Relaxed structures from a DFT study of Al on Zn's site in ZnO (P63mc)

They can include metastable forms and reference structures, such as a clean host or a free molecule. Learned potentials proposed many of the starting structures, and made any amorphous part.

The perfect supercell (70 O and 70 Zn atoms), relaxed in HSE06:
140
Lattice="0 11.2562 -5.221 8.1234 -8.4421 -5.221 -8.1234 -8.4421 -5.221" pbc="T T T"
O -0.001 -9.38 -13.68
O -0.001 -3.752 -13.68
Zn 0 -7.504 -13.056
Zn -1.625 -4.69 -13.056
Zn 1.624 -4.69 -13.056
Zn -3.25 -1.876 -13.056
Zn 0 -1.876 -13.056
Zn 3.249 -1.876 -13.056
O -0.001 -13.132 -11.069
O -1.625 -10.318 -11.069
O 1.624 -10.318 -11.069
O -3.25 -7.504 -11.069
O 0 -7.504 -11.069
O 3.249 -7.504 -11.069
O -1.625 -4.69 -11.069
O 1.624 -4.69 -11.069
O -3.25 -1.876 -11.069
O -0.001 -1.876 -11.069
O 3.249 -1.876 -11.069
O -4.875 0.938 -11.069
O -1.625 0.938 -11.069
O 1.624 0.938 -11.069
O 4.874 0.938 -11.069
Zn -0.001 -15.008 -10.445
Zn -1.625 -12.194 -10.445
Zn 1.624 -12.194 -10.445
Zn 0 -9.38 -10.445
Zn -1.625 -6.566 -10.445
Zn 1.624 -6.566 -10.445
Zn -3.25 -3.752 -10.445
Zn 0 -3.752 -10.445
Zn 3.249 -3.752 -10.445
Zn -4.875 -0.938 -10.445
Zn -1.625 -0.938 -10.445
Zn 1.624 -0.938 -10.445
Zn 4.874 -0.938 -10.445
Zn -6.499 1.876 -10.445
Zn -3.25 1.876 -10.445
Zn 0 1.876 -10.445
Zn 3.249 1.876 -10.445
Zn 6.498 1.876 -10.445
O -1.625 -12.194 -8.459
O 1.624 -12.194 -8.459
O -3.25 -9.38 -8.459
O -0.001 -9.38 -8.459
O 3.249 -9.38 -8.459
O -4.875 -6.566 -8.459
O -1.625 -6.566 -8.459
O 1.624 -6.566 -8.459
O 4.874 -6.566 -8.459
O -6.499 -3.752 -8.459
O -3.25 -3.752 -8.459
O -0.001 -3.752 -8.459
O 3.249 -3.752 -8.459
O 6.498 -3.752 -8.459
O -4.875 -0.938 -8.459
O -1.625 -0.938 -8.459
O 1.624 -0.938 -8.459
O 4.874 -0.938 -8.459
O -6.499 1.876 -8.459
O -3.25 1.876 -8.459
O 0 1.876 -8.459
O 3.249 1.876 -8.459
O 6.498 1.876 -8.459
O -4.875 4.69 -8.459
O -1.625 4.69 -8.459
O 1.624 4.69 -8.459
O 4.874 4.69 -8.459
Zn -4.875 -10.318 -7.835
Zn -1.625 -10.318 -7.835
Zn 1.624 -10.318 -7.835
Zn 4.874 -10.318 -7.835
Zn -3.25 -7.504 -7.835
Zn 0 -7.504 -7.835
Zn 3.249 -7.504 -7.835
Zn -4.874 -4.69 -7.835
Zn -1.625 -4.69 -7.835
Zn 1.624 -4.69 -7.835
Zn 4.874 -4.69 -7.835
Zn -6.499 -1.876 -7.835
Zn -3.25 -1.876 -7.835
Zn 0 -1.876 -7.835
Zn 3.249 -1.876 -7.835
Zn 6.498 -1.876 -7.835
Zn -4.875 0.938 -7.835
Zn -1.625 0.938 -7.835
Zn 1.624 0.938 -7.835
Zn 4.874 0.938 -7.835
Zn -3.25 3.752 -7.835
Zn 0 3.752 -7.835
Zn 3.249 3.752 -7.835
Zn -1.625 6.566 -7.835
Zn 1.624 6.566 -7.835
O -6.499 -7.504 -5.848
O -3.25 -7.504 -5.848
O 0 -7.504 -5.848
O 3.249 -7.504 -5.848
O 6.498 -7.504 -5.848
O -4.875 -4.69 -5.848
O -1.625 -4.69 -5.848
O 1.624 -4.69 -5.848
O 4.874 -4.69 -5.848
O -3.25 -1.876 -5.848
O 0 -1.876 -5.848
O 3.249 -1.876 -5.848
O -1.625 0.938 -5.848
O 1.624 0.938 -5.848
O -3.25 3.752 -5.848
O 0 3.752 -5.848
O 3.249 3.752 -5.848
O -1.625 6.566 -5.848
O 1.624 6.566 -5.848
O 0 9.38 -5.848
Zn -4.875 -6.566 -5.224
Zn -1.625 -6.566 -5.224
Zn 1.624 -6.566 -5.224
Zn 4.874 -6.566 -5.224
Zn -3.25 -3.752 -5.224
Zn -0.001 -3.752 -5.224
Zn 3.249 -3.752 -5.224
Zn -4.875 -0.938 -5.224
Zn -1.625 -0.938 -5.224
Zn 1.624 -0.938 -5.224
Zn 4.874 -0.938 -5.224
Zn -3.25 1.876 -5.224
Zn 0 1.876 -5.224
Zn 3.249 1.876 -5.224
Zn -1.625 4.69 -5.224
Zn 1.624 4.69 -5.224
Zn -0.001 7.504 -5.224
O -3.25 -3.752 -3.238
O -0.001 -3.752 -3.238
O 3.249 -3.752 -3.238
O -1.625 -0.938 -3.238
O 1.624 -0.938 -3.237
O -0.001 1.876 -3.238
Zn -0.001 -1.876 -2.614
Zn -1.625 0.938 -2.614
Zn 1.624 0.938 -2.614
Zn -0.001 3.752 -2.614

A periodic cell (1 Al, 70 O and 69 Zn atoms, charge +1), relaxed in HSE06:
140
Lattice="0 11.2562 -5.221 8.1234 -8.4421 -5.221 -8.1234 -8.4421 -5.221" pbc="T T T"
O 0.006 -9.369 -13.689
O 0.005 -3.763 -13.691
Zn -0.008 -7.506 -13.065
Zn -1.63 -4.685 -13.052
Zn 1.625 -4.681 -13.064
Zn -3.243 -1.875 -13.06
Zn 0.003 -1.878 -13.056
Zn 3.246 -1.878 -13.056
O 0.016 -13.161 -11.074
O -1.617 -10.32 -11.068
O 1.624 -10.319 -11.073
O -3.244 -7.505 -11.062
O 0.014 -7.493 -11.097
O 3.235 -7.493 -11.097
O -1.626 -4.681 -11.071
O 1.624 -4.703 -11.098
O -0.001 -1.878 -11.071
O 3.25 -1.878 -11.071
O -3.265 -1.848 -11.069
O -1.653 0.937 -11.071
O 1.625 0.937 -11.07
O 4.902 0.938 -11.071
O -5.027 1.028 -11.014
Zn -1.614 -12.201 -10.452
Zn -1.619 -6.559 -10.451
Zn -0.011 -15.017 -10.445
Zn 1.624 -12.192 -10.443
Zn 0.004 -9.373 -10.448
Zn 1.624 -6.562 -10.425
Zn 0.005 -3.753 -10.444
Zn 3.244 -3.753 -10.444
Zn -3.251 -3.739 -10.447
Zn -4.886 -0.941 -10.443
Zn -1.62 -0.94 -10.439
Zn 1.624 -0.939 -10.44
Zn 4.869 -0.94 -10.44
Al -6.499 1.877 -10.446
Zn -3.248 1.888 -10.442
Zn -0.006 1.869 -10.446
Zn 3.255 1.869 -10.446
Zn 6.497 1.888 -10.442
O -6.499 1.877 -8.649
O -1.618 -12.199 -8.465
O 1.624 -12.196 -8.461
O 0 -9.377 -8.464
O 3.249 -9.377 -8.464
O -1.621 -6.564 -8.465
O 1.624 -6.563 -8.452
O 4.87 -6.564 -8.465
O 0.004 -3.752 -8.46
O 3.245 -3.752 -8.46
O -6.499 -3.748 -8.465
O -3.252 -3.747 -8.46
O 6.501 -3.747 -8.46
O -4.88 -0.927 -8.468
O -1.628 -0.937 -8.456
O 1.625 -0.938 -8.453
O 4.877 -0.937 -8.456
O -3.259 1.878 -8.466
O -0.005 1.874 -8.459
O 3.255 1.874 -8.459
O 6.508 1.878 -8.466
O -4.879 4.68 -8.47
O -1.626 4.693 -8.46
O 1.625 4.688 -8.456
O 4.875 4.693 -8.46
O -3.256 -9.387 -8.442
O -4.883 -6.572 -8.443
Zn -4.88 -10.313 -7.852
Zn -1.617 -10.324 -7.842
Zn 1.625 -10.317 -7.836
Zn 4.866 -10.324 -7.842
Zn -3.24 -7.5 -7.845
Zn 0 -7.504 -7.829
Zn 3.249 -7.504 -7.829
Zn -4.875 -4.685 -7.843
Zn -1.623 -4.686 -7.837
Zn 1.625 -4.686 -7.819
Zn 4.872 -4.686 -7.837
Zn -6.499 -1.88 -7.833
Zn -3.25 -1.874 -7.833
Zn -0.001 -1.876 -7.831
Zn 3.25 -1.876 -7.831
Zn 6.499 -1.874 -7.833
Zn -4.867 0.936 -7.844
Zn -1.625 0.937 -7.829
Zn 1.625 0.94 -7.834
Zn 4.874 0.937 -7.829
Zn -0.002 3.749 -7.835
Zn 3.251 3.749 -7.835
Zn -3.244 3.757 -7.831
Zn -1.632 6.567 -7.839
Zn 1.625 6.559 -7.844
O -3.257 -7.509 -5.856
O 6.505 -7.509 -5.856
O -4.891 -4.719 -5.853
O -3.249 3.761 -5.85
O 1.624 6.577 -5.854
O -6.499 -7.681 -5.795
O -0.004 -7.51 -5.846
O 3.253 -7.51 -5.846
O -1.629 -4.691 -5.848
O 1.624 -4.691 -5.832
O 4.878 -4.69 -5.848
O -3.258 -1.878 -5.847
O -0.004 -1.877 -5.84
O 3.253 -1.877 -5.84
O -1.631 0.937 -5.841
O 1.625 0.943 -5.842
O -0.004 3.755 -5.846
O 3.253 3.755 -5.846
O -1.609 6.594 -5.849
O 0.152 9.47 -5.793
Zn -4.864 -6.575 -5.224
Zn -1.623 -6.565 -5.226
Zn 1.625 -6.575 -5.223
Zn 4.872 -6.565 -5.226
Zn -3.261 -3.759 -5.231
Zn -0.005 -3.754 -5.218
Zn 3.254 -3.753 -5.218
Zn -4.878 -0.931 -5.227
Zn -1.63 -0.942 -5.22
Zn 1.624 -0.937 -5.238
Zn 4.879 -0.942 -5.22
Zn -3.256 1.883 -5.23
Zn -0.003 1.878 -5.222
Zn 3.252 1.878 -5.222
Zn -1.624 4.703 -5.226
Zn 1.624 4.689 -5.232
Zn 0.012 7.501 -5.222
O -3.256 -3.757 -3.244
O -0.002 -3.74 -3.218
O 3.251 -3.74 -3.219
O -1.618 -0.944 -3.221
O 1.624 -0.938 -3.236
O 0.008 1.87 -3.222
Zn 0.005 -1.871 -2.63
Zn -1.634 0.942 -2.624
Zn 1.624 0.931 -2.633
Zn 0.001 3.757 -2.622

The perfect supercell (70 O and 70 Zn atoms), relaxed in DD-r2SCAN (23.1% exact exchange):
140
Lattice="0 11.1744 -5.1763 8.0644 -8.3808 -5.1763 -8.0644 -8.3808 -5.1763" pbc="T T T"
O -0.001 -9.312 -13.561
O -0.001 -3.725 -13.561
Zn 0 -7.449 -12.945
Zn -1.613 -4.656 -12.945
Zn 1.612 -4.656 -12.945
Zn -3.226 -1.862 -12.945
Zn 0 -1.862 -12.945
Zn 3.225 -1.862 -12.945
O -0.001 -13.037 -10.973
O -1.613 -10.243 -10.973
O 1.612 -10.243 -10.973
O -3.226 -7.45 -10.973
O 0 -7.45 -10.973
O 3.225 -7.45 -10.973
O -1.613 -4.656 -10.973
O 1.612 -4.656 -10.973
O -3.226 -1.862 -10.973
O 0 -1.863 -10.973
O 3.225 -1.862 -10.973
O -4.839 0.931 -10.973
O -1.613 0.931 -10.973
O 1.612 0.931 -10.973
O 4.838 0.931 -10.973
Zn -0.001 -14.899 -10.357
Zn -1.613 -12.106 -10.357
Zn 1.612 -12.106 -10.357
Zn 0 -9.312 -10.357
Zn -1.613 -6.518 -10.357
Zn 1.612 -6.518 -10.357
Zn -3.226 -3.725 -10.357
Zn 0 -3.725 -10.357
Zn 3.225 -3.725 -10.357
Zn -4.839 -0.931 -10.357
Zn -1.613 -0.931 -10.357
Zn 1.612 -0.931 -10.357
Zn 4.838 -0.931 -10.357
Zn -6.452 1.862 -10.357
Zn -3.226 1.862 -10.357
Zn 0 1.862 -10.357
Zn 3.225 1.862 -10.357
Zn 6.451 1.862 -10.357
O -1.613 -12.105 -8.385
O 1.612 -12.105 -8.385
O -3.226 -9.312 -8.385
O -0.001 -9.312 -8.385
O 3.225 -9.312 -8.385
O -4.839 -6.518 -8.385
O -1.613 -6.518 -8.385
O 1.612 -6.518 -8.385
O 4.838 -6.518 -8.385
O -6.452 -3.725 -8.385
O -3.226 -3.725 -8.385
O -0.001 -3.725 -8.385
O 3.225 -3.725 -8.385
O 6.451 -3.725 -8.385
O -4.839 -0.931 -8.385
O -1.613 -0.931 -8.385
O 1.612 -0.931 -8.385
O 4.838 -0.931 -8.385
O -6.452 1.863 -8.385
O -3.226 1.863 -8.385
O 0 1.863 -8.385
O 3.225 1.863 -8.385
O 6.451 1.863 -8.385
O -4.839 4.656 -8.385
O -1.613 4.656 -8.385
O 1.612 4.656 -8.385
O 4.838 4.656 -8.385
Zn -4.839 -10.243 -7.768
Zn -1.613 -10.243 -7.768
Zn 1.612 -10.243 -7.769
Zn 4.838 -10.243 -7.769
Zn -3.226 -7.449 -7.768
Zn 0 -7.449 -7.768
Zn 3.225 -7.449 -7.768
Zn -4.839 -4.656 -7.769
Zn -1.613 -4.656 -7.768
Zn 1.612 -4.656 -7.769
Zn 4.838 -4.656 -7.769
Zn -6.452 -1.862 -7.769
Zn -3.226 -1.862 -7.769
Zn 0 -1.862 -7.769
Zn 3.225 -1.862 -7.769
Zn 6.451 -1.862 -7.769
Zn -4.839 0.932 -7.769
Zn -1.613 0.931 -7.769
Zn 1.612 0.931 -7.768
Zn 4.838 0.932 -7.769
Zn -3.226 3.725 -7.768
Zn 0 3.725 -7.769
Zn 3.225 3.725 -7.768
Zn -1.613 6.519 -7.769
Zn 1.612 6.519 -7.769
O -6.452 -7.45 -5.797
O -3.226 -7.45 -5.797
O 0 -7.45 -5.797
O 3.225 -7.45 -5.797
O 6.451 -7.45 -5.797
O -4.839 -4.656 -5.797
O -1.613 -4.656 -5.797
O 1.612 -4.656 -5.797
O 4.838 -4.656 -5.797
O -3.226 -1.862 -5.797
O 0 -1.862 -5.797
O 3.225 -1.862 -5.797
O -1.613 0.931 -5.797
O 1.612 0.931 -5.797
O -3.226 3.725 -5.797
O 0 3.725 -5.797
O 3.225 3.725 -5.797
O -1.613 6.518 -5.797
O 1.612 6.518 -5.797
O 0 9.312 -5.797
Zn -4.839 -6.518 -5.18
Zn -1.613 -6.518 -5.18
Zn 1.612 -6.518 -5.18
Zn 4.838 -6.519 -5.18
Zn -3.226 -3.725 -5.18
Zn -0.001 -3.725 -5.18
Zn 3.225 -3.725 -5.18
Zn -4.839 -0.931 -5.18
Zn -1.613 -0.931 -5.18
Zn 1.612 -0.931 -5.18
Zn 4.838 -0.931 -5.18
Zn -3.226 1.862 -5.18
Zn 0 1.862 -5.18
Zn 3.225 1.862 -5.18
Zn -1.613 4.656 -5.18
Zn 1.612 4.656 -5.18
Zn -0.001 7.45 -5.18
O -3.226 -3.725 -3.209
O 0 -3.725 -3.209
O 3.225 -3.725 -3.209
O -1.613 -0.931 -3.209
O 1.612 -0.931 -3.209
O -0.001 1.863 -3.209
Zn -0.001 -1.862 -2.592
Zn -1.613 0.931 -2.592
Zn 1.612 0.931 -2.592
Zn -0.001 3.725 -2.592

A periodic cell (1 Al, 70 O and 69 Zn atoms, charge +1), relaxed in DD-r2SCAN (23.1% exact exchange):
140
Lattice="0 11.1744 -5.1763 8.0644 -8.3808 -5.1763 -8.0644 -8.3808 -5.1763" pbc="T T T"
O 0.006 -9.299 -13.573
O 0.006 -3.737 -13.575
Zn -0.006 -7.451 -12.952
Zn 1.612 -4.65 -12.952
Zn -3.218 -1.863 -12.951
Zn -1.618 -4.652 -12.943
Zn 0.004 -1.867 -12.947
Zn 3.221 -1.867 -12.947
O 0.016 -13.064 -10.981
O -1.604 -10.245 -10.973
O 1.612 -10.242 -10.98
O -3.219 -7.45 -10.966
O 0.014 -7.438 -11
O 3.211 -7.438 -11
O 1.612 -4.67 -11.001
O -1.613 -4.647 -10.977
O 0 -1.866 -10.977
O 3.225 -1.866 -10.977
O -3.24 -1.835 -10.975
O -1.64 0.929 -10.977
O 1.612 0.929 -10.974
O 4.865 0.929 -10.977
O -4.988 1.019 -10.921
Zn -0.008 -14.907 -10.361
Zn -1.601 -12.113 -10.366
Zn 1.612 -12.101 -10.357
Zn 0.004 -9.304 -10.36
Zn -1.606 -6.511 -10.362
Zn -3.226 -3.711 -10.36
Zn 0.005 -3.727 -10.355
Zn 3.22 -3.726 -10.355
Zn -4.848 -0.933 -10.358
Zn -1.606 -0.935 -10.351
Zn 1.612 -0.933 -10.351
Zn 4.831 -0.935 -10.351
Al -6.452 1.863 -10.358
Zn -3.225 1.871 -10.357
Zn -0.007 1.854 -10.357
Zn 3.231 1.854 -10.357
Zn 6.45 1.871 -10.357
Zn 1.612 -6.515 -10.332
O -6.452 1.863 -8.572
O -1.605 -12.111 -8.394
O 1.612 -12.107 -8.389
O -3.231 -9.319 -8.368
O 0 -9.308 -8.391
O 3.225 -9.308 -8.391
O -4.846 -6.524 -8.37
O -1.609 -6.516 -8.392
O 1.612 -6.515 -8.375
O 4.833 -6.516 -8.392
O -6.452 -3.72 -8.394
O -3.228 -3.719 -8.388
O 0.004 -3.725 -8.386
O 3.221 -3.725 -8.386
O 6.453 -3.719 -8.388
O -4.845 -0.919 -8.397
O -1.616 -0.93 -8.383
O 1.612 -0.931 -8.38
O 4.841 -0.93 -8.383
O -3.237 1.864 -8.395
O -0.006 1.859 -8.386
O 3.231 1.859 -8.386
O 6.461 1.864 -8.395
O -4.846 4.644 -8.399
O -1.615 4.657 -8.387
O 1.612 4.652 -8.383
O 4.84 4.657 -8.387
Zn -1.604 -10.25 -7.777
Zn 4.829 -10.25 -7.777
Zn -4.842 -10.239 -7.785
Zn 1.612 -10.243 -7.77
Zn -3.216 -7.446 -7.78
Zn -0.001 -7.449 -7.762
Zn 3.226 -7.45 -7.762
Zn -4.84 -4.65 -7.78
Zn -1.612 -4.651 -7.771
Zn 1.612 -4.651 -7.751
Zn 4.837 -4.651 -7.771
Zn -6.452 -1.865 -7.77
Zn -3.228 -1.859 -7.768
Zn -0.001 -1.862 -7.764
Zn 3.226 -1.862 -7.764
Zn 6.453 -1.859 -7.768
Zn -4.834 0.93 -7.776
Zn -1.615 0.93 -7.763
Zn 1.612 0.933 -7.767
Zn 4.84 0.93 -7.763
Zn -3.222 3.729 -7.767
Zn -0.002 3.721 -7.77
Zn 3.227 3.721 -7.77
Zn -1.622 6.518 -7.775
Zn 1.612 6.51 -7.78
O -3.234 -7.456 -5.805
O -0.005 -7.457 -5.793
O 3.23 -7.457 -5.794
O 6.459 -7.456 -5.805
O -4.856 -4.683 -5.804
O -1.619 -4.657 -5.797
O 1.612 -4.658 -5.779
O 4.843 -4.657 -5.797
O -3.235 -1.864 -5.797
O -0.004 -1.864 -5.788
O 3.229 -1.864 -5.788
O -1.62 0.931 -5.79
O 1.612 0.936 -5.79
O -3.226 3.734 -5.801
O -0.005 3.728 -5.795
O 3.229 3.728 -5.795
O -1.6 6.546 -5.799
O 1.612 6.531 -5.804
O -6.452 -7.623 -5.747
O 0.148 9.4 -5.745
Zn -4.831 -6.526 -5.184
Zn -1.613 -6.519 -5.183
Zn 1.612 -6.529 -5.179
Zn 4.838 -6.519 -5.183
Zn -3.239 -3.732 -5.189
Zn -0.006 -3.727 -5.174
Zn 3.231 -3.727 -5.174
Zn -4.843 -0.923 -5.184
Zn -1.62 -0.935 -5.177
Zn 1.612 -0.931 -5.193
Zn 4.845 -0.935 -5.177
Zn -3.233 1.87 -5.186
Zn -0.004 1.865 -5.179
Zn 3.229 1.865 -5.179
Zn -1.614 4.67 -5.184
Zn 1.612 4.657 -5.191
Zn 0.009 7.448 -5.182
O -3.234 -3.73 -3.217
O -0.003 -3.714 -3.19
O 3.227 -3.714 -3.19
O -1.608 -0.938 -3.192
O 1.612 -0.931 -3.206
O 0.007 1.857 -3.194
Zn 0.003 -1.858 -2.609
Zn -1.624 0.935 -2.604
Zn 1.612 0.927 -2.612
Zn 0 3.731 -2.604

A periodic cell (1 Al, 70 O and 69 Zn atoms, charge +1), relaxed in r2SCAN:
140
Lattice="0 11.2083 -5.2113 8.0889 -8.4062 -5.2113 -8.0889 -8.4062 -5.2113" pbc="T T T"
O 0.005 -9.328 -13.667
O 0.006 -3.748 -13.67
Zn -0.005 -7.472 -13.036
Zn -1.623 -4.666 -13.028
Zn 1.617 -4.665 -13.035
Zn -3.227 -1.869 -13.036
Zn 0.004 -1.873 -13.031
Zn 3.23 -1.872 -13.031
O 0.016 -13.103 -11.058
O 1.617 -10.273 -11.057
O 0.014 -7.461 -11.077
O 3.221 -7.461 -11.077
O -1.619 -4.661 -11.054
O 1.617 -4.684 -11.077
O 0 -1.872 -11.054
O 3.234 -1.871 -11.054
O -3.249 -1.841 -11.053
O -1.644 0.931 -11.055
O 1.617 0.932 -11.052
O 4.879 0.931 -11.055
O -1.61 -10.276 -11.05
O -3.23 -7.473 -11.043
O -5.001 1.021 -10.998
Zn -0.008 -14.951 -10.428
Zn -1.606 -12.15 -10.433
Zn 1.617 -12.137 -10.423
Zn 0.003 -9.332 -10.427
Zn -1.612 -6.531 -10.43
Zn 1.617 -6.535 -10.4
Zn -3.236 -3.723 -10.427
Zn 0.005 -3.738 -10.422
Zn 3.23 -3.738 -10.422
Zn -4.862 -0.936 -10.425
Zn -1.611 -0.938 -10.418
Zn 1.617 -0.935 -10.418
Zn 4.845 -0.938 -10.418
Al -6.471 1.869 -10.427
Zn -3.233 1.876 -10.424
Zn -0.007 1.859 -10.424
Zn 3.241 1.859 -10.424
Zn 6.468 1.876 -10.424
O -6.471 1.869 -8.632
O -1.61 -12.148 -8.454
O 0 -9.336 -8.451
O 3.234 -9.336 -8.451
O -1.613 -6.535 -8.452
O 4.848 -6.535 -8.452
O -6.472 -3.731 -8.455
O -4.86 -0.921 -8.456
O -3.246 1.869 -8.454
O 6.48 1.869 -8.454
O -4.86 4.658 -8.458
O 1.617 -12.144 -8.449
O -3.24 -9.347 -8.428
O -4.861 -6.543 -8.43
O 1.617 -6.534 -8.435
O -3.237 -3.73 -8.448
O 0.004 -3.736 -8.446
O 3.231 -3.736 -8.446
O 6.472 -3.73 -8.448
O -1.62 -0.933 -8.442
O 1.617 -0.934 -8.44
O 4.855 -0.932 -8.442
O -0.006 1.864 -8.446
O 3.241 1.864 -8.446
O -1.62 4.671 -8.448
O 1.617 4.666 -8.443
O 4.854 4.671 -8.448
Zn -4.856 -10.271 -7.833
Zn -1.608 -10.282 -7.826
Zn 1.617 -10.274 -7.82
Zn 4.843 -10.282 -7.826
Zn -3.225 -7.468 -7.83
Zn -0.001 -7.472 -7.812
Zn 3.235 -7.472 -7.812
Zn -4.854 -4.663 -7.829
Zn -1.617 -4.665 -7.821
Zn 1.617 -4.665 -7.801
Zn 4.851 -4.665 -7.821
Zn -6.472 -1.87 -7.82
Zn -3.238 -1.864 -7.817
Zn -0.001 -1.868 -7.813
Zn 3.236 -1.868 -7.813
Zn 6.472 -1.864 -7.817
Zn -4.849 0.934 -7.824
Zn -1.62 0.934 -7.812
Zn 1.617 0.936 -7.816
Zn 4.854 0.933 -7.812
Zn -3.232 3.74 -7.816
Zn -0.002 3.732 -7.819
Zn 3.237 3.732 -7.819
Zn -1.627 6.538 -7.825
Zn 1.617 6.53 -7.829
O -6.472 -7.643 -5.789
O -3.244 -7.479 -5.848
O -0.005 -7.48 -5.836
O 3.24 -7.479 -5.837
O 6.479 -7.479 -5.848
O -4.871 -4.697 -5.847
O -1.623 -4.671 -5.84
O 1.617 -4.672 -5.822
O 4.858 -4.671 -5.84
O -3.245 -1.87 -5.839
O -0.004 -1.87 -5.831
O 3.239 -1.87 -5.83
O -1.625 0.933 -5.832
O 1.617 0.938 -5.833
O -3.236 3.745 -5.843
O -0.005 3.74 -5.838
O 3.239 3.739 -5.838
O -1.606 6.566 -5.842
O 1.617 6.551 -5.847
O 0.147 9.427 -5.787
Zn -4.846 -6.545 -5.216
Zn -1.619 -6.539 -5.216
Zn 1.617 -6.549 -5.212
Zn 4.853 -6.539 -5.216
Zn -3.249 -3.744 -5.222
Zn -0.006 -3.739 -5.206
Zn 3.24 -3.739 -5.206
Zn -4.858 -0.926 -5.216
Zn -1.624 -0.938 -5.208
Zn 1.617 -0.934 -5.223
Zn 4.859 -0.938 -5.208
Zn -3.243 1.876 -5.218
Zn -0.004 1.871 -5.211
Zn 3.238 1.871 -5.21
Zn -1.618 4.684 -5.216
Zn 1.617 4.671 -5.223
Zn 0.008 7.47 -5.214
O -3.244 -3.742 -3.242
O -0.003 -3.726 -3.215
O 3.237 -3.726 -3.215
O -1.614 -0.94 -3.218
O 1.617 -0.934 -3.229
O 0.006 1.863 -3.219
Zn 0.001 -1.865 -2.622
Zn -1.629 0.938 -2.619
Zn 1.617 0.931 -2.625
Zn 0 3.743 -2.618
